Relaxed point defects in Si6P2S9 (P-43m)

Each is one defect in a periodic cell, named by the atoms that it adds and removes. Nearby atoms may have rearranged, and its site needn't be the most stable one. Unless it was free, the lattice is the bulk crystal's, which may come from another functional.

One S vacancy (P8S35Si24, charge +2), loosely relaxed in r2SCAN:
67
Lattice="9.8716 9.8716 0 9.8716 0 -9.8716 0 9.8716 -9.8716" pbc="T T T"
S 9.891 9.942 -17.274
P 17.16 17.179 -17.168
P 12.468 12.384 -17.12
Si 8.665 8.708 -16.014
Si 11.08 11.037 -15.9
S 9.938 7.39 -14.884
S 7.35 9.883 -14.812
S 12.461 9.901 -14.772
S 9.928 12.372 -14.704
Si 11.076 8.733 -13.68
Si 8.655 11.046 -13.585
P 12.474 7.378 -12.495
P 12.426 17.151 -12.455
S 10.101 4.847 -12.395
S 4.91 9.882 -12.391
S 14.856 9.889 -12.367
P 7.28 12.443 -12.43
P 17.193 12.451 -12.448
S 9.826 14.834 -12.38
S 9.859 9.805 -12.314
Si 10.769 6.534 -11.413
Si 8.708 3.75 -11.11
Si 3.749 8.652 -11.089
Si 6.087 11.066 -11.06
Si 11.032 15.997 -11.054
Si 13.631 8.77 -11.028
Si 16.016 11.079 -11.018
Si 8.662 13.635 -11.049
S 10.116 2.449 -10.079
S 7.435 4.983 -9.95
S 4.971 7.327 -9.918
S 14.738 7.364 -9.863
S 2.423 9.781 -9.852
S 7.419 9.896 -9.869
S 12.302 9.986 -9.927
S 9.862 12.32 -9.889
S 4.85 12.373 -9.866
S 14.837 12.423 -9.855
S 7.322 14.812 -9.868
S 12.367 14.81 -9.877
S 9.842 17.305 -9.868
S 17.31 9.865 -9.849
S 10.16 7.373 -9.647
Si 8.685 6.111 -8.664
Si 6.125 8.666 -8.726
Si 15.971 8.683 -8.675
Si 3.738 10.971 -8.709
Si 13.624 11.103 -8.673
Si 11.039 13.626 -8.692
Si 8.663 15.99 -8.69
Si 10.726 3.301 -8.321
S 4.93 9.816 -7.366
S 9.845 9.901 -7.437
S 14.777 9.874 -7.358
S 9.839 14.795 -7.36
S 9.948 4.934 -7.321
P 7.316 7.294 -7.313
P 12.432 12.467 -7.294
Si 8.686 8.707 -6.12
Si 11.063 11.065 -6.127
S 9.857 7.358 -4.955
S 7.332 9.875 -4.951
S 12.378 9.874 -4.936
S 9.852 12.383 -4.935
Si 11.06 8.677 -3.756
Si 8.682 11.035 -3.769
S 9.833 9.836 -2.45

One S vacancy (P8S35Si24, charge -2), loosely relaxed in r2SCAN:
67
Lattice="9.8716 9.8716 0 9.8716 0 -9.8716 0 9.8716 -9.8716" pbc="T T T"
S 9.903 9.925 -17.301
P 12.451 12.471 -17.143
P 17.21 17.149 -17.131
Si 8.734 8.739 -16.016
Si 11.2 11.092 -16.023
S 9.872 7.383 -14.826
S 12.406 9.819 -14.757
S 7.388 9.895 -14.808
S 9.914 12.399 -14.838
Si 11.075 8.664 -13.59
Si 8.736 11.096 -13.645
S 9.369 5.131 -12.557
P 12.282 7.183 -12.359
S 4.942 9.925 -12.372
P 17.11 12.343 -12.391
P 7.341 12.461 -12.417
P 12.457 17.181 -12.396
S 14.748 9.678 -12.318
S 9.878 9.897 -12.321
S 9.945 14.801 -12.336
Si 8.684 3.757 -11.07
Si 10.656 6.096 -11.088
Si 15.951 10.927 -11.055
Si 13.521 8.515 -10.991
Si 3.774 8.729 -11.028
Si 6.074 11.141 -11.012
Si 8.734 13.604 -11.04
Si 11.107 15.994 -10.998
S 10.27 2.742 -10.183
S 9.431 7.593 -10.156
S 5.049 7.38 -9.954
S 9.947 12.292 -9.878
S 14.718 12.261 -9.905
S 4.824 12.449 -9.888
S 14.725 7.212 -9.764
S 12.251 9.718 -9.77
S 17.267 9.773 -9.846
S 2.469 9.863 -9.834
S 7.406 10.004 -9.822
S 7.407 14.783 -9.84
S 12.435 14.813 -9.793
S 9.912 17.284 -9.806
S 7.409 4.726 -9.626
Si 11.494 4.476 -9.46
Si 8.753 6.172 -8.742
Si 15.966 8.579 -8.66
Si 6.152 8.711 -8.675
Si 13.579 10.947 -8.663
Si 11.091 13.591 -8.656
Si 3.694 11.127 -8.572
Si 8.719 15.972 -8.642
S 10.335 5.275 -7.707
S 4.943 9.85 -7.362
S 9.848 9.851 -7.395
P 7.311 7.298 -7.316
S 14.808 9.805 -7.329
P 12.435 12.365 -7.273
S 9.892 14.755 -7.317
Si 8.65 8.65 -6.107
Si 11.022 11.016 -6.073
S 9.837 7.324 -4.903
S 12.354 9.817 -4.902
S 7.342 9.854 -4.912
S 9.88 12.346 -4.849
Si 11.021 8.641 -3.701
Si 8.649 11.017 -3.685
S 9.846 9.821 -2.39

One S vacancy (P8S35Si24, charge +1, atomic moments summing to 0.5 μB), loosely relaxed in r2SCAN:
67
Lattice="9.8716 9.8716 0 9.8716 0 -9.8716 0 9.8716 -9.8716" pbc="T T T"
S 9.97 10.363 -17.255
P 12.394 12.55 -17.24
P 17.199 17.352 -17.127
Si 8.632 8.993 -16.049
Si 11.308 11.245 -15.766
S 9.994 7.684 -15.065
S 7.405 10.264 -14.88
S 12.587 9.961 -14.729
S 10.203 12.524 -14.465
Si 11.142 8.829 -13.638
Si 8.773 11.223 -13.517
S 9.896 4.937 -12.664
P 17.159 12.362 -12.554
P 12.342 7.349 -12.441
S 14.853 9.801 -12.357
S 4.966 9.904 -12.398
P 7.316 12.53 -12.355
P 12.448 17.151 -12.416
S 9.84 9.847 -12.298
S 9.75 14.973 -12.254
Si 10.393 6.662 -11.438
Si 8.704 3.786 -11.328
Si 3.772 8.699 -11.094
Si 16.006 11.063 -11.073
Si 13.564 8.707 -11.042
Si 6.134 11.077 -11.038
Si 11.054 16.065 -10.963
Si 8.639 13.724 -10.926
S 10.217 2.61 -10.294
S 7.412 5.066 -10.206
S 4.953 7.349 -9.922
S 2.448 9.868 -9.899
S 7.458 9.865 -9.884
S 17.315 9.893 -9.859
S 12.277 9.965 -9.921
S 4.917 12.394 -9.851
S 14.825 12.423 -9.915
S 14.718 7.363 -9.826
S 9.823 12.375 -9.798
S 12.367 14.814 -9.829
S 7.334 14.91 -9.709
S 9.93 17.389 -9.72
S 10.646 6.396 -9.321
Si 8.694 5.793 -8.668
Si 6.159 8.644 -8.73
Si 15.953 8.721 -8.707
Si 3.742 11.034 -8.691
Si 13.606 11.118 -8.722
Si 11.035 13.66 -8.616
Si 8.719 16.08 -8.574
Si 10.283 2.792 -8.234
S 9.928 9.752 -7.498
P 7.365 7.199 -7.4
S 4.95 9.832 -7.388
S 14.782 9.924 -7.385
P 12.428 12.437 -7.284
S 9.883 14.854 -7.256
S 9.069 4.209 -7.22
Si 8.754 8.552 -6.194
Si 11.065 10.971 -6.171
S 9.978 7.228 -5.04
S 7.374 9.687 -5.011
S 9.818 12.266 -5.008
S 12.394 9.83 -4.939
Si 11.07 8.601 -3.796
Si 8.655 10.923 -3.825
S 9.818 9.735 -2.499

One P vacancy (P7S36Si24, charge +3), relaxed in r2SCAN:
67
Lattice="9.8716 9.8716 0 9.8716 0 -9.8716 0 9.8716 -9.8716" pbc="T T T"
S 9.879 9.883 -17.268
P 17.15 17.153 -17.174
Si 8.616 8.625 -15.956
Si 10.751 10.755 -15.638
S 9.873 7.345 -14.796
S 7.336 9.89 -14.805
S 12.384 9.883 -14.753
S 9.879 12.39 -14.758
Si 11.024 8.638 -13.55
Si 8.631 11.031 -13.553
P 17.159 12.432 -12.45
P 12.431 17.161 -12.452
S 9.877 4.932 -12.402
P 12.469 7.3 -12.445
S 4.929 9.889 -12.402
S 14.827 9.854 -12.382
P 7.298 12.475 -12.442
S 9.853 14.831 -12.381
S 9.876 9.884 -12.272
Si 8.621 3.785 -11.113
Si 11.016 6.194 -11.117
Si 3.78 8.631 -11.117
Si 6.192 11.024 -11.114
Si 13.64 8.708 -11.032
Si 15.988 11.053 -11.041
Si 8.707 13.644 -11.03
Si 11.053 15.991 -11.04
S 9.898 2.48 -9.85
S 7.336 4.938 -9.854
S 12.387 4.997 -9.874
S 4.936 7.347 -9.857
S 14.824 7.354 -9.88
S 9.848 7.475 -9.892
S 2.475 9.91 -9.859
S 7.472 9.861 -9.881
S 12.308 9.878 -9.875
S 17.312 9.862 -9.874
S 9.875 12.312 -9.872
S 4.996 12.393 -9.866
S 14.796 12.388 -9.885
S 7.355 14.829 -9.879
S 12.388 14.798 -9.885
S 9.863 17.315 -9.872
Si 10.761 4.117 -8.988
Si 4.112 10.765 -8.987
Si 8.628 6.197 -8.719
Si 6.193 8.635 -8.715
Si 15.989 8.697 -8.683
Si 13.617 11.067 -8.68
Si 11.066 13.62 -8.679
Si 8.697 15.992 -8.682
S 9.892 5.012 -7.36
S 5 9.892 -7.357
S 9.872 9.874 -7.429
S 14.804 9.87 -7.354
S 9.869 14.807 -7.353
P 7.297 7.301 -7.263
P 12.447 12.448 -7.294
Si 8.71 8.713 -6.097
Si 11.065 11.066 -6.119
S 9.861 7.359 -4.914
S 7.358 9.867 -4.916
S 12.389 9.869 -4.933
S 9.868 12.39 -4.935
Si 11.058 8.702 -3.749
Si 8.701 11.061 -3.749
S 9.869 9.87 -2.425

One P vacancy (P7S36Si24, charge -3), relaxed in r2SCAN:
67
Lattice="9.8716 9.8716 0 9.8716 0 -9.8716 0 9.8716 -9.8716" pbc="T T T"
S 9.843 9.868 -17.332
P 17.177 17.177 -17.177
Si 11.2 11.233 -16.216
Si 8.725 8.73 -16.01
S 9.865 7.376 -14.802
S 7.366 9.854 -14.793
S 12.359 9.884 -14.815
S 9.841 12.376 -14.816
Si 11.078 8.736 -13.64
Si 8.719 11.078 -13.637
S 9.862 4.943 -12.356
P 12.408 7.318 -12.434
S 4.948 9.856 -12.363
S 14.796 9.887 -12.387
P 7.309 12.414 -12.431
P 17.196 12.432 -12.413
S 9.878 14.8 -12.382
P 12.427 17.191 -12.416
S 9.831 9.838 -12.308
Si 13.596 8.675 -11.085
Si 16.004 11.049 -11.064
Si 8.67 13.597 -11.08
Si 11.047 16.002 -11.061
Si 8.756 3.721 -10.989
Si 11.087 6.094 -11.006
Si 3.722 8.751 -10.998
Si 6.091 11.087 -11.011
S 9.909 2.38 -9.901
S 7.396 4.925 -9.853
S 12.403 4.912 -9.912
S 4.923 7.395 -9.853
S 9.854 7.416 -9.882
S 14.805 7.366 -9.883
S 2.379 9.912 -9.923
S 7.412 9.862 -9.878
S 12.304 9.88 -9.884
S 17.306 9.879 -9.861
S 9.876 12.305 -9.881
S 4.903 12.406 -9.927
S 14.806 12.379 -9.869
S 7.364 14.806 -9.876
S 12.379 14.802 -9.87
S 9.883 17.306 -9.855
Si 16.004 8.677 -8.697
Si 13.614 11.045 -8.701
Si 11.044 13.613 -8.699
Si 8.677 16.003 -8.694
Si 8.756 6.08 -8.632
Si 6.075 8.759 -8.632
Si 3.474 11.296 -8.559
Si 11.294 3.478 -8.535
S 9.919 4.889 -7.379
S 4.875 9.928 -7.391
S 9.865 9.871 -7.436
S 14.804 9.868 -7.365
S 9.868 14.802 -7.363
P 7.306 7.312 -7.339
P 12.422 12.42 -7.314
Si 8.654 8.664 -6.152
Si 11.037 11.038 -6.121
S 9.866 7.357 -4.95
S 7.35 9.884 -4.956
S 12.374 9.87 -4.927
S 9.872 12.376 -4.926
Si 11.038 8.671 -3.741
Si 8.67 11.043 -3.74
S 9.864 9.867 -2.44

One P vacancy (P7S36Si24, charge -1), relaxed in r2SCAN:
67
Lattice="9.8716 9.8716 0 9.8716 0 -9.8716 0 9.8716 -9.8716" pbc="T T T"
S 9.925 9.936 -17.483
P 17.246 17.251 -17.174
Si 11.283 11.28 -16.47
Si 8.806 8.816 -16.075
S 12.435 10.017 -14.956
S 10.035 12.44 -14.951
S 9.972 7.478 -14.875
S 7.474 9.994 -14.881
Si 11.166 8.821 -13.7
Si 8.823 11.174 -13.7
P 17.173 12.446 -12.469
P 12.444 17.176 -12.465
P 12.443 7.309 -12.405
S 14.78 9.885 -12.395
S 9.962 9.966 -12.367
P 7.304 12.448 -12.403
S 9.874 14.787 -12.392
S 9.986 4.888 -12.334
S 4.879 9.997 -12.332
Si 8.688 3.748 -11.066
Si 3.745 8.694 -11.062
Si 13.62 8.68 -11.059
Si 15.991 11.061 -11.084
Si 8.672 13.624 -11.055
Si 11.056 15.993 -11.084
Si 11.091 6.063 -10.922
Si 6.056 11.097 -10.918
S 7.327 5.016 -10.015
S 5.014 7.332 -10.012
S 14.797 7.347 -9.86
S 17.287 9.841 -9.927
S 12.32 9.88 -9.868
S 9.873 12.325 -9.865
S 14.819 12.391 -9.876
S 7.341 14.8 -9.854
S 12.387 14.821 -9.878
S 9.836 17.289 -9.928
S 9.71 2.404 -9.815
S 9.862 7.42 -9.84
S 2.398 9.711 -9.808
S 7.417 9.872 -9.836
S 12.225 4.833 -9.544
S 4.822 12.232 -9.537
Si 8.618 6.124 -8.707
Si 6.121 8.625 -8.704
Si 16.004 8.684 -8.701
Si 13.627 11.063 -8.695
Si 11.059 13.63 -8.694
Si 8.681 16.006 -8.699
Si 10.798 3.576 -8.368
Si 3.574 10.796 -8.364
S 9.868 9.873 -7.442
S 14.828 9.884 -7.368
S 9.882 14.832 -7.366
S 9.52 4.889 -7.26
P 7.281 7.285 -7.316
S 4.889 9.525 -7.252
P 12.439 12.441 -7.311
Si 8.675 8.678 -6.147
Si 11.052 11.056 -6.136
S 12.387 9.872 -4.953
S 9.867 12.389 -4.955
S 9.873 7.368 -4.943
S 7.365 9.874 -4.945
Si 11.057 8.693 -3.754
Si 8.69 11.059 -3.755
S 9.906 9.908 -2.444

One P vacancy (P7S36Si24, charge +2, atomic moments summing to 0.4 μB), relaxed in r2SCAN:
67
Lattice="9.8716 9.8716 0 9.8716 0 -9.8716 0 9.8716 -9.8716" pbc="T T T"
S 9.87 9.876 -17.303
P 17.156 17.158 -17.166
Si 8.653 8.659 -15.984
Si 10.903 10.906 -15.828
S 9.889 7.363 -14.813
S 7.358 9.895 -14.816
S 12.397 9.887 -14.789
S 9.881 12.4 -14.794
Si 11.049 8.672 -13.592
Si 8.667 11.054 -13.592
S 9.886 4.921 -12.385
P 12.459 7.301 -12.446
S 4.918 9.896 -12.382
S 14.816 9.859 -12.384
P 17.163 12.433 -12.441
P 7.299 12.464 -12.444
S 9.859 14.819 -12.383
P 12.433 17.165 -12.441
S 9.891 9.896 -12.301
Si 8.644 3.767 -11.088
Si 11.031 6.175 -11.094
Si 3.763 8.652 -11.088
Si 6.169 11.04 -11.088
Si 13.629 8.697 -11.042
Si 15.984 11.049 -11.046
Si 8.696 13.633 -11.042
Si 11.049 15.988 -11.045
S 12.387 4.961 -9.863
S 14.817 7.354 -9.878
S 9.859 7.458 -9.876
S 2.441 9.888 -9.853
S 7.453 9.87 -9.867
S 12.308 9.876 -9.876
S 17.303 9.859 -9.877
S 9.872 12.312 -9.873
S 4.957 12.395 -9.855
S 14.792 12.383 -9.884
S 7.354 14.823 -9.881
S 12.382 14.795 -9.88
S 9.859 17.305 -9.876
S 9.879 2.446 -9.847
S 7.35 4.93 -9.845
S 4.927 7.357 -9.845
Si 10.834 3.999 -8.898
Si 3.984 10.848 -8.887
Si 8.648 6.175 -8.699
Si 6.168 8.656 -8.694
Si 15.991 8.686 -8.679
Si 13.611 11.063 -8.68
Si 11.06 13.614 -8.679
Si 8.685 15.994 -8.68
S 9.867 9.87 -7.425
S 14.804 9.872 -7.357
S 9.867 14.805 -7.357
S 9.886 4.984 -7.347
P 7.295 7.298 -7.266
S 4.976 9.89 -7.343
P 12.449 12.451 -7.291
Si 8.699 8.701 -6.101
Si 11.062 11.064 -6.126
S 9.862 7.359 -4.914
S 7.357 9.865 -4.915
S 12.383 9.87 -4.935
S 9.865 12.385 -4.938
Si 11.059 8.696 -3.744
Si 8.695 11.06 -3.746
S 9.869 9.871 -2.429

One P vacancy (P7S36Si24, charge -2, atomic moments summing to 0.5 μB), loosely relaxed in r2SCAN:
67
Lattice="9.8716 9.8716 0 9.8716 0 -9.8716 0 9.8716 -9.8716" pbc="T T T"
S 9.938 9.952 -17.405
P 17.25 17.255 -17.171
Si 11.289 11.304 -16.325
Si 8.809 8.818 -16.039
S 9.943 7.449 -14.845
S 7.442 9.955 -14.847
S 12.417 9.963 -14.846
S 9.954 12.428 -14.841
Si 11.141 8.785 -13.65
Si 8.779 11.146 -13.648
P 17.174 12.441 -12.475
P 12.439 17.172 -12.474
P 12.435 7.302 -12.397
S 14.796 9.881 -12.385
P 7.296 12.441 -12.393
S 9.868 14.804 -12.38
S 9.982 4.896 -12.348
S 9.894 9.899 -12.326
S 4.895 9.979 -12.349
Si 8.713 3.738 -11.069
Si 3.737 8.712 -11.068
Si 13.614 8.674 -11.065
Si 16.005 11.061 -11.082
Si 8.665 13.62 -11.058
Si 11.055 16.007 -11.079
Si 11.109 6.065 -10.935
Si 6.064 11.108 -10.937
S 7.34 5.006 -10.027
S 5.002 7.341 -10.021
S 9.751 2.396 -9.855
S 14.802 7.357 -9.853
S 2.395 9.753 -9.856
S 12.323 9.891 -9.877
S 17.302 9.858 -9.906
S 9.88 12.329 -9.87
S 14.826 12.393 -9.876
S 12.387 14.827 -9.876
S 9.854 17.306 -9.904
S 9.863 7.41 -9.85
S 7.409 9.865 -9.848
S 7.35 14.807 -9.846
S 12.27 4.851 -9.627
S 4.85 12.273 -9.634
Si 8.64 6.102 -8.709
Si 6.101 8.643 -8.706
Si 16.013 8.69 -8.697
Si 13.627 11.068 -8.7
Si 11.063 13.63 -8.697
Si 8.687 16.017 -8.694
Si 10.92 3.539 -8.407
Si 3.538 10.925 -8.411
S 9.863 9.866 -7.456
S 14.83 9.896 -7.37
S 9.893 14.834 -7.367
S 9.582 4.865 -7.309
P 7.28 7.281 -7.339
S 4.866 9.592 -7.309
P 12.441 12.444 -7.307
Si 8.661 8.664 -6.168
Si 11.045 11.047 -6.151
S 9.867 7.358 -4.964
S 7.355 9.869 -4.966
S 12.376 9.865 -4.964
S 9.86 12.377 -4.967
Si 11.048 8.678 -3.766
Si 8.675 11.049 -3.767
S 9.891 9.892 -2.463

One Si vacancy (P8S36Si23, charge -4), relaxed in r2SCAN:
67
Lattice="9.8716 9.8716 0 9.8716 0 -9.8716 0 9.8716 -9.8716" pbc="T T T"
S 9.851 9.868 -17.336
P 17.107 17.107 -17.2
P 12.392 12.396 -17.086
Si 8.752 8.76 -16.12
S 9.826 7.354 -14.861
S 7.342 9.828 -14.864
S 12.624 9.661 -14.719
S 9.604 12.657 -14.712
Si 11.12 8.732 -13.787
Si 8.708 11.13 -13.784
P 12.367 7.308 -12.473
S 9.837 9.852 -12.461
P 7.297 12.373 -12.462
S 9.851 4.977 -12.355
S 14.746 10.051 -12.42
P 17.198 12.443 -12.376
S 10.059 14.749 -12.415
P 12.447 17.199 -12.371
S 4.972 9.866 -12.345
Si 13.571 8.725 -11.203
Si 8.725 13.575 -11.203
Si 8.753 3.744 -11.01
Si 11.087 6.154 -11.033
Si 3.744 8.756 -11.005
Si 6.148 11.097 -11.017
Si 15.999 11.053 -11.003
Si 11.057 16.001 -10.996
S 14.858 7.424 -10.065
S 7.424 14.865 -10.071
S 12.28 9.895 -9.953
S 9.894 12.284 -9.952
S 9.926 2.452 -9.853
S 7.382 4.932 -9.853
S 12.392 4.971 -9.857
S 4.937 7.384 -9.855
S 9.831 7.445 -9.877
S 7.442 9.843 -9.863
S 2.45 9.925 -9.847
S 17.317 9.946 -9.769
S 4.967 12.399 -9.836
S 14.808 12.38 -9.778
S 12.38 14.813 -9.766
S 9.944 17.318 -9.768
Si 8.73 6.11 -8.66
Si 16.006 8.636 -8.72
Si 6.11 8.732 -8.654
Si 13.578 11.003 -8.704
Si 11.001 13.578 -8.7
Si 8.633 16.007 -8.721
Si 11.203 3.678 -8.602
Si 3.675 11.2 -8.593
S 9.894 4.921 -7.359
S 14.711 9.755 -7.395
S 9.858 9.858 -7.4
S 9.745 14.708 -7.394
P 7.3 7.298 -7.29
S 4.914 9.887 -7.35
P 12.395 12.395 -7.307
Si 8.665 8.664 -6.101
Si 11.038 11.035 -6.097
S 9.862 7.352 -4.9
S 7.353 9.863 -4.903
S 12.361 9.863 -4.886
S 9.867 12.357 -4.886
Si 11.044 8.664 -3.685
Si 8.666 11.042 -3.686
S 9.846 9.844 -2.391

One Si vacancy (P8S36Si23, charge -3, atomic moments summing to 0.5 μB), loosely relaxed in r2SCAN:
67
Lattice="9.8716 9.8716 0 9.8716 0 -9.8716 0 9.8716 -9.8716" pbc="T T T"
S 10.048 10.072 -17.424
P 17.275 17.279 -17.169
P 12.001 12.006 -17.115
Si 8.924 8.932 -16.121
S 9.974 7.483 -14.93
S 7.47 9.968 -14.927
S 12.575 9.867 -14.548
S 9.802 12.611 -14.541
Si 11.153 8.793 -13.652
Si 8.766 11.16 -13.647
P 17.168 12.447 -12.476
P 12.449 17.165 -12.469
S 9.922 5.023 -12.39
P 12.417 7.304 -12.384
S 5.012 9.933 -12.375
S 14.813 9.993 -12.366
P 7.287 12.419 -12.372
S 9.995 14.815 -12.361
S 9.746 9.758 -12.331
Si 8.715 3.782 -11.145
Si 3.78 8.713 -11.136
Si 13.619 8.72 -11.112
Si 8.714 13.623 -11.112
Si 11.114 6.124 -10.968
Si 16.027 11.089 -11.012
Si 11.086 16.031 -11.004
Si 6.116 11.118 -10.948
S 9.839 2.411 -10.03
S 7.349 4.979 -10.005
S 4.982 7.344 -10.003
S 2.408 9.83 -10.014
S 14.864 7.415 -9.933
S 12.316 9.922 -9.916
S 9.915 12.32 -9.913
S 7.409 14.874 -9.94
S 9.886 7.397 -9.768
S 7.393 9.889 -9.754
S 17.347 9.958 -9.804
S 14.84 12.416 -9.795
S 12.41 14.846 -9.781
S 9.955 17.351 -9.795
S 12.343 4.872 -9.736
S 4.867 12.339 -9.706
Si 11.003 3.568 -8.652
Si 8.663 6.054 -8.688
Si 6.053 8.656 -8.679
Si 16.049 8.7 -8.691
Si 13.619 11.05 -8.691
Si 11.042 13.621 -8.685
Si 8.693 16.051 -8.69
Si 3.566 10.991 -8.634
S 9.677 4.727 -7.375
S 4.724 9.661 -7.36
S 14.783 9.843 -7.367
S 9.86 9.861 -7.438
S 9.826 14.779 -7.364
P 7.263 7.256 -7.312
P 12.417 12.42 -7.295
Si 8.653 8.65 -6.161
Si 11.039 11.036 -6.127
S 9.859 7.319 -4.99
S 7.322 9.855 -4.992
S 12.359 9.853 -4.922
S 9.856 12.354 -4.922
Si 11.026 8.636 -3.764
Si 8.638 11.021 -3.765
S 9.793 9.79 -2.474

One interstitial S atom (P8S37Si24, charge -2), relaxed in r2SCAN:
69
Lattice="9.8716 9.8716 0 9.8716 0 -9.8716 0 9.8716 -9.8716" pbc="T T T"
S 10.005 10.008 -17.29
P 17.23 17.266 -17.227
P 13.029 12.562 -16.642
Si 8.759 8.813 -16.065
Si 11.294 11.147 -15.964
S 14.412 12.419 -15.207
S 9.798 7.38 -14.864
S 7.418 10.011 -14.893
S 12.433 9.771 -14.747
S 10.046 12.409 -14.709
Si 11.048 8.639 -13.651
Si 8.778 11.095 -13.633
P 17.119 12.426 -12.581
S 9.806 4.98 -12.483
P 12.422 7.255 -12.474
S 14.778 9.842 -12.444
S 4.942 9.976 -12.373
P 7.365 12.455 -12.442
S 9.917 14.872 -12.395
P 12.482 17.248 -12.436
S 9.835 9.793 -12.331
Si 8.656 3.727 -11.174
Si 15.989 11.046 -11.166
Si 11.084 6.009 -11.096
Si 13.597 8.652 -11.118
Si 8.723 13.666 -11.09
Si 11.106 16.056 -11.071
Si 3.772 8.784 -11.028
Si 6.187 11.085 -11.022
S 9.788 2.379 -10.093
S 12.39 4.76 -10.037
S 7.36 4.95 -9.974
S 4.978 7.363 -9.978
S 7.501 9.789 -9.966
S 17.298 9.859 -9.967
S 14.806 12.379 -9.962
S 9.95 7.337 -9.88
S 14.778 7.341 -9.889
S 12.304 9.877 -9.938
S 9.889 12.342 -9.906
S 12.413 14.825 -9.894
S 7.41 14.899 -9.926
S 9.951 17.367 -9.863
S 2.533 9.989 -9.803
S 5.094 12.408 -9.778
Si 16.001 8.693 -8.77
Si 13.622 11.058 -8.774
Si 11.171 3.421 -8.739
Si 8.765 5.996 -8.727
Si 6.187 8.639 -8.74
Si 11.077 13.638 -8.722
Si 8.732 16.062 -8.715
Si 3.833 11.16 -8.52
S 9.903 4.761 -7.469
S 9.903 9.849 -7.492
P 7.373 7.234 -7.379
S 5.085 9.794 -7.379
S 14.823 9.894 -7.435
P 12.453 12.427 -7.359
S 9.898 14.834 -7.394
Si 8.728 8.624 -6.197
Si 11.064 11.039 -6.18
S 9.975 7.323 -5.029
S 7.398 9.795 -4.999
S 12.413 9.886 -4.983
S 9.87 12.361 -5.001
Si 11.083 8.683 -3.802
Si 8.673 11.029 -3.813
S 9.893 9.86 -2.508

One interstitial P atom (P9S36Si24, charge +1), loosely relaxed in r2SCAN:
69
Lattice="9.8716 9.8716 0 9.8716 0 -9.8716 0 9.8716 -9.8716" pbc="T T T"
S 9.954 9.797 -17.302
P 12.443 12.484 -17.122
P 17.136 17.19 -17.112
Si 8.732 8.659 -15.983
Si 11.1 11.018 -15.988
S 7.388 9.869 -14.855
S 9.902 12.37 -14.856
S 9.89 7.339 -14.765
S 12.421 9.854 -14.774
Si 8.723 11.041 -13.686
Si 11.076 8.68 -13.59
P 7.333 12.409 -12.539
P 12.44 7.313 -12.376
S 4.98 9.816 -12.381
P 17.153 12.463 -12.382
S 9.901 14.747 -12.353
P 12.411 17.188 -12.378
S 9.866 4.945 -12.329
S 9.873 9.894 -12.32
S 14.8 9.887 -12.321
Si 6.229 11.027 -11.137
Si 8.682 13.499 -11.098
Si 8.664 3.773 -11.004
Si 11.043 6.139 -11.007
Si 3.749 8.706 -11.031
Si 13.608 8.709 -10.999
Si 15.971 11.09 -10.995
Si 11.02 15.985 -11.025
S 2.469 10.032 -9.938
S 4.99 12.418 -9.938
S 7.316 14.77 -9.913
S 9.702 17.278 -9.934
S 9.838 2.463 -9.804
S 12.369 4.945 -9.808
S 7.332 4.983 -9.843
S 4.86 7.394 -9.762
S 14.802 7.385 -9.799
S 9.866 7.455 -9.823
S 7.442 9.841 -9.848
S 12.291 9.885 -9.816
S 17.283 9.918 -9.795
S 9.899 12.304 -9.818
S 14.759 12.422 -9.835
S 12.343 14.888 -9.755
P 7.024 12.725 -9.074
Si 11.023 3.772 -8.632
Si 8.665 6.151 -8.65
Si 6.111 8.698 -8.637
Si 15.972 8.734 -8.623
Si 3.711 11.099 -8.614
Si 13.592 11.089 -8.641
Si 11.046 13.639 -8.621
Si 8.647 16.042 -8.597
S 9.84 9.896 -7.367
S 9.838 4.962 -7.307
P 7.286 7.329 -7.25
S 14.782 9.919 -7.298
S 4.989 10 -7.331
S 9.75 14.77 -7.315
P 12.415 12.463 -7.236
Si 8.67 8.704 -6.054
Si 11.034 11.07 -6.057
S 9.855 7.365 -4.878
S 7.34 9.875 -4.858
S 12.367 9.877 -4.883
S 9.859 12.397 -4.862
Si 11.033 8.701 -3.695
Si 8.663 11.075 -3.677
S 9.857 9.883 -2.378

One interstitial P atom (P9S36Si24, charge +3), loosely relaxed in r2SCAN:
69
Lattice="9.8716 9.8716 0 9.8716 0 -9.8716 0 9.8716 -9.8716" pbc="T T T"
S 9.877 9.863 -17.312
P 12.421 12.466 -17.153
P 17.154 17.185 -17.16
Si 8.695 8.69 -15.993
Si 11.039 11.055 -15.993
S 9.858 7.369 -14.783
S 7.336 9.877 -14.833
S 12.367 9.914 -14.771
S 9.823 12.403 -14.85
Si 8.674 11.055 -13.674
Si 11.041 8.706 -13.606
P 7.265 12.479 -12.502
S 9.841 4.967 -12.367
P 12.41 7.335 -12.406
S 5.052 9.817 -12.356
S 14.792 9.89 -12.376
P 17.158 12.469 -12.432
P 12.439 17.173 -12.436
S 9.828 9.912 -12.308
S 9.979 14.652 -12.346
Si 15.997 11.055 -11.054
Si 6.049 11.197 -11.114
Si 8.561 13.686 -11.122
Si 8.682 3.762 -11.041
Si 11.037 6.138 -11.039
Si 3.741 8.71 -11.042
Si 13.613 8.707 -11.044
Si 11.051 15.988 -11.031
S 9.857 2.443 -9.86
S 7.331 4.937 -9.858
S 5.033 7.394 -9.919
S 2.44 9.909 -9.896
S 17.313 9.87 -9.878
S 14.826 12.412 -9.875
S 12.366 14.717 -9.883
S 7.312 14.811 -9.86
S 9.845 17.293 -9.897
S 12.364 4.959 -9.845
S 9.834 7.444 -9.832
S 14.779 7.379 -9.837
S 7.493 9.923 -9.822
S 12.312 9.919 -9.841
S 9.826 12.241 -9.821
S 4.943 12.437 -9.824
Si 11.034 3.76 -8.682
Si 8.677 6.088 -8.682
Si 15.994 8.707 -8.688
Si 3.699 11.098 -8.668
Si 13.674 11.071 -8.694
Si 8.647 16.035 -8.678
Si 6.05 8.64 -8.556
Si 11.104 13.685 -8.547
P 8.375 11.371 -8.359
S 9.832 9.912 -7.487
S 9.837 4.923 -7.332
P 7.26 7.256 -7.262
S 4.933 9.931 -7.326
S 14.845 9.922 -7.34
P 12.498 12.472 -7.266
S 9.784 14.784 -7.327
Si 11.122 11.177 -6.051
Si 8.546 8.639 -6.045
S 9.872 7.378 -4.997
S 12.352 9.784 -5.049
S 7.321 9.971 -4.973
S 9.85 12.427 -4.94
Si 11.03 8.693 -3.735
Si 8.668 11.098 -3.708
S 9.868 9.888 -2.443
